Relaxed structures from a DFT study of gaseous BiPh3; name: triphenylbismuth

They can include metastable forms and fragments. An ion may have rearranged or come apart. Learned potentials proposed many of the starting structures.

The neutral form of BiPh3 (1 Bi, 18 C and 15 H atoms, singlet), relaxed in ωB97X-D3(BJ):
34
pbc="F F F"
Bi -1.629 -0.646 -0.91
C 1.24 0.477 -1.767
C 2.136 1.338 -2.407
C 1.659 2.375 -3.212
C 0.284 2.551 -3.376
C -0.61 1.687 -2.738
C -0.141 0.646 -1.925
H 1.623 -0.33 -1.136
H 3.213 1.197 -2.276
H 2.362 3.048 -3.713
H -0.095 3.363 -4.005
H -1.687 1.836 -2.877
C -0.873 1.711 1.115
C -0.944 2.45 2.299
C -1.855 2.093 3.296
C -2.698 0.996 3.106
C -2.627 0.261 1.919
C -1.712 0.608 0.917
H -0.152 1.996 0.343
H -0.283 3.309 2.445
H -1.91 2.672 4.222
H -3.414 0.712 3.883
H -3.295 -0.598 1.784
C 0.269 -3.14 -0.853
C 1.247 -4.027 -0.395
C 1.857 -3.812 0.843
C 1.486 -2.71 1.618
C 0.51 -1.822 1.156
C -0.106 -2.029 -0.084
H -0.201 -3.321 -1.826
H 1.533 -4.888 -1.006
H 2.622 -4.505 1.204
H 1.961 -2.54 2.588
H 0.231 -0.96 1.768

The cation of BiPh3 (1 Bi, 18 C and 15 H atoms, charge +1, doublet), relaxed in ωB97X-D3(BJ):
34
pbc="F F F"
Bi -1.151 -0.459 -0.644
C 1.4 0.368 -2.205
C 2.2 1.182 -3.009
C 1.675 2.351 -3.565
C 0.348 2.721 -3.324
C -0.464 1.919 -2.522
C 0.078 0.758 -1.956
H 1.812 -0.546 -1.768
H 3.238 0.899 -3.202
H 2.306 2.98 -4.198
H -0.057 3.635 -3.767
H -1.504 2.207 -2.34
C -1.155 2.074 1.148
C -1.423 2.833 2.288
C -2.166 2.286 3.337
C -2.648 0.975 3.259
C -2.388 0.203 2.127
C -1.629 0.758 1.089
H -0.571 2.503 0.329
H -1.05 3.859 2.356
H -2.377 2.888 4.225
H -3.233 0.555 4.082
H -2.772 -0.82 2.066
C 0.581 -3.027 -0.874
C 1.421 -4.047 -0.425
C 1.749 -4.135 0.931
C 1.241 -3.21 1.848
C 0.398 -2.185 1.415
C 0.092 -2.097 0.051
H 0.321 -2.964 -1.935
H 1.818 -4.777 -1.135
H 2.404 -4.939 1.279
H 1.501 -3.287 2.907
H 0.004 -1.46 2.132

The anion of BiPh3 (1 Bi, 18 C and 15 H atoms, charge -1, doublet), relaxed in ωB97X-D3(BJ):
34
pbc="F F F"
Bi -1.399 -0.902 -0.549
C 1.089 0.142 -2.317
C 1.86 1.03 -3.073
C 1.539 2.391 -3.108
C 0.433 2.843 -2.38
C -0.332 1.946 -1.628
C -0.013 0.579 -1.563
H 1.354 -0.921 -2.308
H 2.719 0.656 -3.642
H 2.14 3.09 -3.699
H 0.163 3.905 -2.398
H -1.196 2.319 -1.069
C -1.036 1.625 1.607
C -1.392 2.435 2.688
C -2.718 2.469 3.139
C -3.674 1.675 2.495
C -3.3 0.863 1.418
C -1.98 0.827 0.935
H 0.008 1.618 1.268
H -0.631 3.047 3.187
H -3.001 3.104 3.985
H -4.716 1.69 2.835
H -4.067 0.237 0.941
C 0.292 -3.67 -0.283
C 1.277 -4.566 0.147
C 2.487 -4.086 0.661
C 2.69 -2.702 0.735
C 1.701 -1.819 0.294
C 0.482 -2.277 -0.238
H -0.655 -4.074 -0.667
H 1.101 -5.647 0.082
H 3.26 -4.781 1.004
H 3.63 -2.31 1.143
H 1.885 -0.739 0.357
